Relaxed structures: Pm-3m YbPd(110) on R-3c AlF3(01-12)

3 cells of YbPd(110) on 2 of AlF3(01-12), with [1-10] along [2-1-10]; the film is strained by +0.0% and −1.7% in the plane and +1.1% along its normal. The learned potential PET-MAD placed the film on the substrate, for up to three pairs of terminations. DFT then relaxed up to 6 Å on each side of the interface, with the rest of the substrate held and the rest of the film rigid, and the same atoms of each slab alone.

The interface (24 Al, 72 F, 15 Pd and 15 Yb atoms), relaxed in r2SCAN+rVV10:
126
Lattice="4.7951 0 0 0 9.9938 0 0 0 48" pbc="T T F"
F 4.311 1.122 7.456
F 4.311 6.119 7.456
F 1.519 2.048 8.837
F 1.106 4.502 8.782
F 1.519 7.045 8.837
F 1.106 9.499 8.782
Al 0.034 0.986 9.038
Al 0.034 5.983 9.038
Al 2.393 3.463 9.386
Al 2.393 8.46 9.386
F 3.85 2.482 9.548
F 3.426 4.879 9.499
F 3.85 7.479 9.548
F 3.426 9.876 9.499
F 0.468 0.884 10.891
F 0.468 5.881 10.891
F 1.852 3.39 11.03
F 1.852 8.387 11.03
F 3.352 1.811 12.332
F 3.835 4.304 12.329
F 3.352 6.808 12.332
F 3.835 9.301 12.329
Al 0.007 0.793 12.651
Al 2.402 3.288 12.73
Al 0.007 5.79 12.651
Al 2.402 8.285 12.73
F 0.957 2.273 13.048
F 1.441 4.771 13.048
F 0.957 7.27 13.048
F 1.441 9.768 13.048
F 4.311 0.692 14.427
F 2.882 3.191 14.427
F 4.311 5.689 14.427
F 2.882 8.187 14.427
F 1.441 1.61 15.807
F 0.957 4.108 15.807
F 1.441 6.607 15.807
F 0.957 9.105 15.807
Al 0 0.593 16.156
Al 2.398 3.092 16.156
Al 0 5.59 16.156
Al 2.398 8.088 16.156
F 3.839 2.075 16.505
F 3.354 4.573 16.505
F 3.839 7.072 16.505
F 3.354 9.57 16.505
F 0.484 0.494 17.884
F 1.913 2.993 17.884
F 0.484 5.491 17.884
F 1.913 7.99 17.884
F 3.354 1.412 19.264
F 3.839 3.911 19.264
F 3.354 6.409 19.264
F 3.839 8.908 19.264
Al 0 0.395 19.613
Al 2.398 2.894 19.613
Al 0 5.392 19.613
Al 2.398 7.891 19.613
F 0.957 1.877 19.962
F 1.441 4.376 19.962
F 0.957 6.874 19.962
F 1.441 9.373 19.962
F 4.311 0.297 21.342
F 2.882 2.795 21.342
F 4.311 5.294 21.342
F 2.882 7.792 21.342
F 1.444 1.208 22.731
F 0.964 3.695 22.718
F 1.448 6.215 22.72
F 0.935 8.68 22.724
Al 4.794 5.188 23.006
Al 2.4 2.662 23.075
Al 2.393 7.716 23.069
Al 0.012 0.183 23.166
F 3.84 1.695 23.442
F 3.356 4.168 23.441
F 3.831 6.656 23.432
F 3.327 9.177 23.417
F 0.567 5.064 24.692
F 0.445 0.078 24.836
F 1.923 2.55 24.871
F 1.952 7.642 24.851
F 3.273 5.954 26.11
F 3.774 3.56 26.21
Al 4.75 5.011 26.283
F 3.393 1.036 26.622
Al 2.339 2.48 26.596
Al 2.321 7.476 26.571
F 3.765 8.532 26.615
F 0.786 6.464 26.779
F 1.287 4.034 26.888
F 0.98 1.439 27.108
F 1.376 8.891 27.15
Al 4.673 9.954 27.432
F 2.632 6.876 28.236
F 2.735 2.862 28.302
Yb 2.338 4.862 29.686
Yb 2.235 1.524 30.031
Yb 2.237 8.207 30.006
Pd 4.595 9.876 30.015
Pd 4.731 6.388 30.43
Pd 4.744 3.332 30.453
Pd 2.323 3.237 32.426
Pd 2.323 6.489 32.415
Pd 2.306 9.85 32.538
Yb 4.7 1.527 32.622
Yb 4.701 8.19 32.611
Yb 4.73 4.864 32.712
Yb 2.329 1.528 35.081
Pd 4.726 3.193 35.081
Yb 2.329 4.859 35.081
Pd 4.726 6.524 35.081
Yb 2.329 8.19 35.081
Pd 4.726 9.856 35.081
Yb 4.721 1.528 37.562
Yb 4.721 4.859 37.562
Yb 4.721 8.191 37.562
Pd 2.321 3.194 37.766
Pd 2.321 6.525 37.766
Pd 2.321 9.856 37.766
Pd 4.71 3.195 39.886
Pd 4.71 6.526 39.886
Pd 4.71 9.857 39.886
Yb 2.318 1.529 40.326
Yb 2.318 4.86 40.326
Yb 2.318 8.191 40.326

The strained slab of Pm-3m YbPd(110) alone (15 Pd and 15 Yb atoms), relaxed in r2SCAN+rVV10:
30
Lattice="4.7951 0 0 0 9.9938 0 0 0 24" pbc="T T F"
Yb 2.478 1.283 6.914
Yb 2.478 4.614 6.913
Yb 2.478 7.945 6.913
Pd 0.08 2.948 7.25
Pd 0.08 6.279 7.25
Pd 0.08 9.611 7.25
Pd 2.479 2.948 9.401
Pd 2.479 6.279 9.401
Pd 2.479 9.611 9.401
Yb 0.082 1.283 9.555
Yb 0.082 4.614 9.555
Yb 0.082 7.945 9.555
Yb 2.482 1.282 12.003
Pd 0.084 2.948 12.003
Yb 2.482 4.614 12.003
Pd 0.084 6.279 12.003
Yb 2.482 7.945 12.003
Pd 0.084 9.611 12.003
Yb 0.08 1.283 14.484
Yb 0.08 4.614 14.484
Yb 0.08 7.946 14.484
Pd 2.474 2.949 14.687
Pd 2.474 6.28 14.687
Pd 2.474 9.611 14.687
Pd 0.069 2.949 16.808
Pd 0.069 6.281 16.808
Pd 0.069 9.612 16.808
Yb 2.472 1.284 17.248
Yb 2.472 4.615 17.248
Yb 2.472 7.946 17.248
